Relaxed structures: Fd-3m Ge(111) on C2/c SrAl4O7(110)

6 cells of Ge(111) on 2 of SrAl4O7(110), with [10-1] along [1-10]; the film is strained by +4.9% and −2.2% in the plane and −0.6% along its normal. The learned potential PET-MAD placed the film on the substrate, for up to three pairs of terminations. DFT then relaxed up to 6 Å on each side of the interface, with the rest of the substrate held and the rest of the film rigid, and the same atoms of each slab alone.

The interface (Al48Ge84H6O84Sr12), relaxed in r2SCAN+rVV10:
234
Lattice="-1.8012 7.7044 0 -11.0682 0 0 0 0 57.6" pbc="T T F"
O -8.053 6.036 6.541
O -2.519 6.036 6.541
Al -12.146 5.313 6.991
Al -6.612 5.313 6.991
O -8.658 1.975 7.058
O -3.124 1.975 7.058
O -10.878 6.394 7.193
O -5.344 6.394 7.193
Sr -10.614 0.814 7.308
Sr -5.08 0.814 7.308
Al -9.27 6.119 7.805
Al -3.736 6.119 7.805
O -6.564 3.835 7.866
O -1.03 3.835 7.866
Al -8.206 3.027 8.289
Al -2.672 3.027 8.289
O -9.335 4.457 8.552
O -3.801 4.457 8.552
O -8.644 7.379 8.82
O -3.11 7.379 8.82
Al -10.879 3.785 9.22
Al -5.345 3.785 9.22
O -10.543 2.111 9.488
O -5.009 2.111 9.488
O -7.761 2.392 9.872
O -2.227 2.392 9.872
Al -7.399 0.696 10.096
Al -1.865 0.696 10.096
O -11.422 4.804 10.485
O -5.888 4.804 10.485
O -8.983 0.021 10.647
O -3.449 0.021 10.647
Al -10.166 1.314 10.989
Al -4.632 1.314 10.989
Al -10.877 6.133 11.448
Al -5.342 6.133 11.448
O -6.221 0.597 11.457
O -0.687 0.597 11.457
Sr -7.753 3.866 11.925
Sr -2.219 3.866 11.925
O -9.305 5.87 12.162
O -3.771 5.87 12.162
O -9.62 2.233 12.337
O -4.086 2.233 12.337
O -12.072 6.279 12.73
O -6.538 6.279 12.73
Al -8.112 7.034 12.721
Al -2.578 7.034 12.721
Al -10.161 2.703 13.91
Al -4.627 2.703 13.91
O -11.735 3.458 13.901
O -6.201 3.458 13.901
O -8.653 7.504 14.294
O -3.119 7.504 14.294
O -8.968 3.868 14.469
O -3.434 3.868 14.469
Sr -10.52 5.871 14.706
Sr -4.986 5.871 14.706
O -10.254 1.434 15.171
O -4.72 1.434 15.171
Al -7.394 3.62 15.182
Al -1.86 3.62 15.182
Al -6.309 0.718 15.645
Al -0.775 0.718 15.645
O -7.487 2.023 15.988
O -1.953 2.023 15.988
O -6.853 4.965 16.125
O -1.319 4.965 16.125
Al -9.076 1.347 16.517
Al -3.542 1.347 16.517
O -10.52 7.37 16.785
O -4.986 7.37 16.785
O -7.753 7.637 17.156
O -2.219 7.637 17.156
Al -7.395 5.956 17.424
Al -1.861 5.956 17.424
O -9.619 2.338 17.816
O -4.085 2.338 17.816
O -8.985 5.28 17.953
O -3.451 5.28 17.953
Al -10.162 6.585 18.296
Al -4.628 6.585 18.296
Al -9.078 3.683 18.759
Al -3.543 3.683 18.759
O -11.752 5.869 18.77
O -6.218 5.869 18.77
Sr -5.952 1.432 19.235
Sr -0.418 1.432 19.235
O -7.504 3.435 19.472
O -1.97 3.435 19.472
O -9.62 7.504 19.646
O -4.086 7.504 19.646
O -10.271 3.845 20.04
O -4.737 3.845 20.04
Al -11.845 4.6 20.031
Al -6.311 4.6 20.031
Al -8.36 0.269 21.22
Al -2.826 0.269 21.22
O -9.934 1.024 21.211
O -4.4 1.024 21.211
O -6.852 5.07 21.604
O -1.318 5.07 21.604
O -7.167 1.433 21.779
O -1.633 1.433 21.779
Sr -8.719 3.437 22.016
Sr -3.185 3.437 22.016
O -4.668 6.636 22.402
Al -11.125 1.193 22.489
Al -5.593 1.195 22.496
O -10.219 6.693 22.485
Al -11.828 5.985 22.949
Al -6.266 5.995 22.916
O -7.446 7.298 23.313
O -1.922 7.299 23.271
O -10.599 2.571 23.393
O -5.11 2.548 23.451
Al -3.516 6.625 23.787
Al -9.054 6.656 23.849
O -3.07 5.005 24.195
O -8.689 5.022 24.301
O -5.919 5.206 24.409
O -11.414 5.206 24.45
Al -11.152 3.505 24.724
Al -5.619 3.542 24.765
O -4.226 7.686 24.922
O -7.788 0.006 25.109
O -1.645 2.911 25.339
O -7.221 2.95 25.43
Al -8.46 4.179 25.805
Al -2.781 4.254 25.756
Al -1.767 1.204 25.965
O -4.391 3.538 26.048
Al -7.315 1.314 26.146
O -10.013 3.348 26.105
Sr -6.184 6.875 26.215
O -11.146 0.783 26.263
Sr -11.385 6.64 26.422
O -5.718 1.108 26.715
O -3.01 1.334 27.144
O -2.163 5.196 27.147
Al -10.283 1.965 27.203
Al -4.477 2.221 27.254
O -8.156 5.043 27.294
O -8.596 1.262 27.423
Ge -1.976 5.562 29.003
Ge -8.512 4.735 29.109
Ge -0.655 2.026 29.227
Ge -5.607 7.037 29.151
Ge -7.981 0.804 29.418
Ge -4.827 3.153 29.432
Ge -10.514 6.15 29.757
Ge -3.316 7.521 29.927
Ge -5.489 0.925 30.13
Ge -2.464 3.461 30.103
Ge -9.495 2.582 30.173
Ge -6.271 4.975 30.198
Ge -10.429 6.16 32.37
Ge -3.268 7.418 32.412
Ge -2.413 3.575 32.538
Ge -5.543 0.961 32.56
Ge -9.446 2.381 32.605
Ge -6.418 4.85 32.598
Ge -10.239 0.145 33.274
Ge -3.157 1.361 33.284
Ge -11.163 4.008 33.318
Ge -4.059 5.273 33.31
Ge -8.101 6.501 33.319
Ge -7.125 2.673 33.369
Ge -10.268 0.087 35.771
Ge -3.189 1.371 35.771
Ge -7.179 2.655 35.771
Ge -11.168 3.939 35.771
Ge -4.09 5.223 35.771
Ge -8.079 6.507 35.771
Ge -7.93 0.477 36.567
Ge -0.851 1.761 36.567
Ge -4.841 3.046 36.567
Ge -8.831 4.33 36.567
Ge -1.752 5.614 36.567
Ge -5.742 6.898 36.567
Ge -7.908 0.515 39.02
Ge -0.83 1.799 39.02
Ge -4.819 3.083 39.02
Ge -8.809 4.367 39.02
Ge -1.73 5.651 39.02
Ge -5.72 6.935 39.02
Ge -5.57 0.905 39.815
Ge -9.56 2.189 39.815
Ge -2.482 3.474 39.815
Ge -6.471 4.758 39.815
Ge -10.461 6.042 39.815
Ge -3.382 7.326 39.815
Ge -5.549 0.943 42.268
Ge -9.538 2.227 42.268
Ge -2.46 3.511 42.268
Ge -6.449 4.795 42.268
Ge -10.439 6.079 42.268
Ge -3.36 7.363 42.268
Ge -10.29 0.049 43.063
Ge -3.211 1.333 43.063
Ge -7.201 2.617 43.063
Ge -11.19 3.901 43.063
Ge -4.112 5.186 43.063
Ge -8.101 6.47 43.063
Ge -10.299 0.034 45.514
Ge -3.22 1.318 45.514
Ge -7.21 2.602 45.514
Ge -11.2 3.886 45.514
Ge -4.121 5.17 45.514
Ge -8.11 6.454 45.514
Ge -7.965 0.417 46.313
Ge -0.887 1.702 46.313
Ge -4.876 2.986 46.313
Ge -8.866 4.27 46.313
Ge -1.787 5.554 46.313
Ge -5.777 6.838 46.313
Ge -7.958 0.418 48.761
Ge -0.88 1.702 48.761
Ge -4.869 2.986 48.761
Ge -8.859 4.27 48.761
Ge -1.78 5.554 48.761
Ge -5.77 6.838 48.761
Ge -5.625 0.801 49.516
Ge -9.615 2.086 49.516
Ge -2.536 3.369 49.516
Ge -6.526 4.654 49.516
Ge -10.515 5.938 49.516
Ge -3.437 7.222 49.516
H -5.634 0.783 51.059
H -9.624 2.067 51.059
H -2.546 3.351 51.059
H -6.535 4.635 51.059
H -10.525 5.919 51.059
H -3.446 7.203 51.059

The strained slab of Fd-3m Ge(111) alone (Ge84H6), relaxed in r2SCAN+rVV10:
90
Lattice="-1.8012 7.7044 0 -11.0682 0 0 0 0 35.84" pbc="T T F"
Ge -4.843 3.091 6.81
Ge -8.842 4.378 6.812
Ge -1.755 5.652 6.811
Ge -8.008 0.43 7.794
Ge -0.975 1.849 7.777
Ge -5.837 6.853 7.789
Ge -6.57 4.56 7.9
Ge -10.558 5.847 7.923
Ge -9.593 2.336 8.032
Ge -2.65 3.635 7.952
Ge -3.362 7.207 8.009
Ge -5.593 1.067 8.062
Ge -2.391 3.595 10.445
Ge -6.388 4.96 10.418
Ge -10.379 6.227 10.43
Ge -5.493 1.059 10.542
Ge -9.486 2.353 10.523
Ge -3.296 7.469 10.515
Ge -10.228 0.163 11.297
Ge -3.148 1.44 11.301
Ge -7.14 2.765 11.282
Ge -11.147 4.035 11.28
Ge -4.057 5.27 11.279
Ge -8.061 6.579 11.293
Ge -10.251 0.132 13.748
Ge -3.172 1.417 13.748
Ge -7.162 2.701 13.748
Ge -11.152 3.985 13.748
Ge -4.073 5.269 13.748
Ge -8.063 6.553 13.748
Ge -7.913 0.523 14.543
Ge -0.835 1.807 14.543
Ge -4.824 3.091 14.543
Ge -8.814 4.375 14.543
Ge -1.735 5.659 14.543
Ge -5.725 6.943 14.543
Ge -7.891 0.56 16.997
Ge -0.813 1.845 16.997
Ge -4.803 3.129 16.997
Ge -8.792 4.413 16.997
Ge -1.714 5.697 16.997
Ge -5.703 6.981 16.997
Ge -5.554 0.951 17.792
Ge -9.543 2.235 17.792
Ge -2.465 3.519 17.792
Ge -6.454 4.803 17.792
Ge -10.444 6.087 17.792
Ge -3.365 7.371 17.792
Ge -5.532 0.989 20.245
Ge -9.522 2.273 20.245
Ge -2.443 3.557 20.245
Ge -6.433 4.841 20.245
Ge -10.422 6.125 20.245
Ge -3.344 7.409 20.245
Ge -10.273 0.095 21.04
Ge -3.194 1.379 21.04
Ge -7.184 2.663 21.04
Ge -11.174 3.947 21.04
Ge -4.095 5.231 21.04
Ge -8.085 6.515 21.04
Ge -10.282 0.079 23.491
Ge -3.204 1.363 23.491
Ge -7.193 2.647 23.491
Ge -11.183 3.932 23.491
Ge -4.104 5.216 23.491
Ge -8.094 6.5 23.491
Ge -7.948 0.463 24.29
Ge -0.87 1.747 24.29
Ge -4.859 3.031 24.29
Ge -8.849 4.315 24.29
Ge -1.77 5.599 24.29
Ge -5.76 6.883 24.29
Ge -7.942 0.464 26.738
Ge -0.863 1.748 26.738
Ge -4.853 3.032 26.738
Ge -8.842 4.316 26.738
Ge -1.764 5.6 26.738
Ge -5.753 6.884 26.738
Ge -5.609 0.847 27.493
Ge -9.598 2.131 27.493
Ge -2.52 3.415 27.493
Ge -6.509 4.699 27.493
Ge -10.499 5.983 27.493
Ge -3.42 7.267 27.493
H -5.618 0.829 29.035
H -9.607 2.113 29.035
H -2.529 3.397 29.035
H -6.518 4.681 29.035
H -10.508 5.965 29.035
H -3.429 7.249 29.035
